Relaxed surfaces of Hf6CO (P-31c)

Miller indices refer to the conventional cell with roughly a = 5.6 Å, c = 10.5 Å. A slab's termination, or an adsorbate's site, needn't be the most stable one. Unless it was free, the lattice is the bulk crystal's, which may come from another functional.

A (0001) slab (2 C, 12 Hf and 2 O atoms), relaxed in r2SCAN with the first 8 atoms held:
16
Lattice="5.5944 0 0 -2.7972 4.8449 0 0 0 24.1182" pbc="T T F"
Hf -0.873 1.602 10.081
Hf 1.846 3.288 10.081
Hf -0.973 4.8 10.081
O 0 3.23 11.4
Hf 0.873 1.602 12.719
Hf -1.846 3.288 12.719
Hf 0.973 4.8 12.719
C 0 0 14.009
Hf 3.801 0.008 7.52
Hf 0.904 1.549 7.52
Hf 3.687 3.288 7.52
C 0 0 8.805
Hf 1.857 0.06 15.276
Hf 4.614 1.579 15.276
Hf 1.92 3.207 15.276
O 2.797 1.615 16.249

A (0001) slab (4 C, 24 Hf and 4 O atoms), relaxed in r2SCAN:
32
Lattice="5.5944 0 0 0 9.6898 0 0 0 25.4371" pbc="T T F"
O 2.815 8.057 7.829
Hf 3.794 9.629 8.734
Hf 3.656 3.291 8.83
Hf 3.664 6.436 8.786
Hf 1.015 8.143 8.822
Hf 0.93 1.59 8.895
Hf 0.944 4.847 8.925
C 5.573 0.006 10.102
C 2.802 4.841 10.135
Hf 1.833 0.044 11.38
Hf 4.632 1.564 11.394
Hf 1.914 3.238 11.416
Hf 4.62 4.871 11.41
Hf 1.85 6.423 11.388
Hf 4.698 8.083 11.367
O 2.785 1.614 12.72
O 0.012 6.459 12.717
Hf 3.772 0.027 14.027
Hf 0.947 1.578 14.049
Hf 3.76 6.409 14.043
Hf 0.884 8.083 14.021
Hf 3.694 3.238 14.07
Hf 0.964 4.889 14.057
C 2.819 4.851 15.335
C 5.59 9.685 15.302
Hf 1.853 0.002 16.512
Hf 1.867 6.435 16.542
Hf 1.782 3.299 16.615
Hf 4.735 8.136 16.608
Hf 4.728 1.591 16.651
Hf 4.597 4.784 16.703
O 5.577 3.212 17.608

A (10-10) slab (6 C, 36 Hf and 6 O atoms), relaxed in r2SCAN:
48
Lattice="5.5944 0 0 0 10.4371 0 0 0 27.9198" pbc="T T F"
Hf 1.725 1.316 7.628
Hf 3.869 3.903 7.628
Hf 1.664 6.498 7.623
O 0 7.828 7.64
Hf 3.931 9.157 7.623
C 2.839 0.02 8.984
C 2.756 5.199 8.984
Hf 4.58 6.51 9.071
Hf 1.014 9.145 9.071
Hf 4.665 1.331 9.179
Hf 0.929 3.888 9.179
Hf 1.848 1.271 10.667
Hf 3.746 3.948 10.667
Hf 1.918 6.484 10.713
Hf 3.677 9.172 10.713
O 0 2.609 10.806
O 2.797 7.828 12.317
Hf 4.699 1.288 12.372
Hf 0.896 3.931 12.372
Hf 4.651 6.5 12.377
Hf 0.943 9.155 12.377
Hf 1.822 6.509 13.891
Hf 3.772 9.146 13.891
C 0 0 13.96
Hf 1.822 1.291 14.029
Hf 3.772 3.928 14.029
C 0 5.219 13.96
Hf 4.651 1.282 15.543
Hf 0.943 3.937 15.543
Hf 4.699 6.506 15.548
Hf 0.896 9.149 15.548
O 2.797 2.609 15.602
O 0 7.828 17.114
Hf 1.918 1.265 17.207
Hf 3.677 3.953 17.207
Hf 1.848 6.489 17.252
Hf 3.746 9.166 17.252
Hf 4.665 6.549 18.74
Hf 0.929 9.106 18.74
Hf 4.58 1.292 18.849
Hf 1.014 3.927 18.849
C 2.839 5.238 18.936
C 2.756 10.417 18.936
Hf 1.664 1.28 20.297
O 0 2.609 20.28
Hf 3.931 3.939 20.297
Hf 1.725 6.534 20.291
Hf 3.869 9.121 20.291

A (2-1-12) slab (10 C, 60 Hf and 10 O atoms), relaxed in r2SCAN:
80
Lattice="9.6898 0 0 0 11.8419 0 0 0 27.3269" pbc="T T F"
O 3.26 2.179 8.075
C 9.676 4.649 8.544
C 4.868 10.568 8.502
Hf 3.24 0.2 8.558
Hf 1.556 6.214 8.611
Hf 4.852 6.284 8.625
Hf 6.469 0.224 8.666
Hf 9.618 0.272 8.652
Hf 8.093 6.172 8.652
Hf 8.195 3.006 8.98
Hf 1.553 3.065 8.957
Hf 4.869 3.109 8.958
Hf 0.005 8.933 9.031
Hf 3.349 8.911 9.02
Hf 6.367 8.948 9.016
O 8.063 1.008 10.003
O 6.472 6.914 9.999
Hf 4.788 10.784 10.936
Hf 0.038 4.861 10.951
Hf 3.236 4.894 10.963
Hf 6.395 4.867 10.958
Hf 1.598 10.812 10.992
Hf 8.121 10.772 10.987
C 4.798 3.274 11.159
C 0.029 9.193 11.198
Hf 6.441 1.737 11.349
Hf 9.671 1.673 11.443
Hf 1.567 7.592 11.405
Hf 4.886 7.596 11.449
Hf 8.087 7.646 11.365
Hf 3.298 1.664 11.485
O 1.602 5.572 12.44
O 3.255 11.486 12.451
Hf 1.55 3.549 13.427
Hf 4.865 3.547 13.401
Hf 3.285 9.461 13.421
Hf 9.66 9.474 13.409
Hf 8.09 3.508 13.502
Hf 6.448 9.43 13.518
C 0 1.957 13.663
C 4.845 7.877 13.663
Hf 1.6 0.405 13.825
Hf 3.242 6.325 13.809
Hf 4.825 0.366 13.926
Hf 8.14 0.364 13.9
Hf 0.03 6.281 13.918
Hf 6.405 6.294 13.906
O 6.435 4.269 14.876
O 8.088 10.183 14.887
Hf 6.392 2.249 15.842
Hf 0.019 2.24 15.884
Hf 4.803 8.159 15.877
Hf 8.123 8.163 15.922
Hf 3.249 2.176 15.978
Hf 1.603 8.109 15.962
C 9.661 6.562 16.129
C 4.892 0.639 16.168
Hf 8.092 4.943 16.335
Hf 1.569 4.983 16.34
Hf 4.902 4.971 16.391
Hf 3.295 10.888 16.369
Hf 6.454 10.861 16.364
Hf 9.652 10.894 16.376
O 1.626 2.905 17.324
O 3.218 8.841 17.328
Hf 1.495 0.907 18.347
Hf 3.323 6.807 18.311
Hf 6.341 6.844 18.306
Hf 9.684 6.822 18.296
Hf 4.821 0.804 18.369
Hf 8.137 0.848 18.37
Hf 0.072 3.641 18.674
Hf 3.221 3.689 18.661
Hf 4.838 9.471 18.702
Hf 8.134 9.541 18.716
Hf 1.596 9.582 18.675
Hf 6.45 3.713 18.769
C 4.822 5.187 18.825
C 0.014 11.106 18.783
O 6.429 1.734 19.252

A (11-22) slab (10 C, 60 Hf and 10 O atoms), relaxed in r2SCAN:
80
Lattice="9.6898 0 0 0 11.8419 0 0 0 27.3269" pbc="T T F"
O 1.697 8.273 8.549
Hf 8.084 0.566 8.588
O 3.301 2.192 8.574
C 9.624 4.792 8.553
Hf 0.01 6.819 8.58
Hf 4.896 0.636 8.697
Hf 1.656 0.666 8.684
Hf 6.426 6.536 8.684
Hf 3.238 6.646 8.714
Hf 7.914 3.712 8.975
Hf 1.728 3.8 8.952
Hf 4.775 3.885 9.027
Hf 3.21 9.842 9.038
Hf 6.454 9.793 8.989
Hf 0.106 9.865 9.016
C 4.827 5.895 9.993
C 0.006 11.829 9.966
Hf 3.309 1.992 10.998
Hf 9.664 1.957 10.972
Hf 4.891 7.919 10.968
Hf 1.56 7.964 11.002
Hf 8.105 7.972 10.986
Hf 6.413 2.015 11.055
O 8.107 3.607 11.151
O 6.453 9.538 11.201
Hf 9.641 5.272 11.292
Hf 8.079 11.102 11.346
Hf 3.254 5.198 11.42
Hf 6.43 5.163 11.381
Hf 1.568 11.14 11.438
Hf 4.894 11.151 11.46
C 9.672 7.21 12.413
C 4.841 1.317 12.479
Hf 8.139 3.377 13.44
Hf 0.029 9.209 13.447
Hf 6.426 9.255 13.443
Hf 4.798 3.328 13.451
Hf 1.566 3.387 13.525
Hf 3.235 9.291 13.492
O 3.205 4.943 13.663
O 1.583 10.864 13.663
Hf 3.235 0.595 13.835
Hf 1.566 6.498 13.802
Hf 6.426 0.631 13.884
Hf 0.029 0.676 13.88
Hf 8.139 6.508 13.887
Hf 4.798 6.557 13.876
C 4.841 8.569 14.848
C 9.672 2.676 14.914
Hf 3.254 4.687 15.907
Hf 6.43 4.722 15.945
Hf 1.568 10.588 15.889
Hf 4.894 10.577 15.867
Hf 9.641 4.613 16.035
Hf 8.079 10.625 15.981
O 6.453 0.348 16.126
O 8.107 6.278 16.176
Hf 1.56 1.921 16.325
Hf 8.105 1.913 16.341
Hf 3.309 7.893 16.328
Hf 6.413 7.87 16.272
Hf 4.891 1.966 16.359
Hf 9.664 7.928 16.355
C 4.827 3.991 17.334
C 0.006 9.899 17.361
Hf 0.106 0.021 18.311
Hf 3.21 0.043 18.289
Hf 6.454 0.092 18.337
Hf 4.775 6 18.3
Hf 1.728 6.085 18.375
Hf 7.914 6.173 18.351
Hf 3.238 3.239 18.613
Hf 6.426 3.349 18.643
Hf 1.656 9.219 18.643
Hf 4.896 9.249 18.63
Hf 0.01 3.067 18.747
Hf 8.084 9.319 18.738
O 1.697 1.612 18.778
C 9.624 5.093 18.774
O 3.301 7.693 18.753
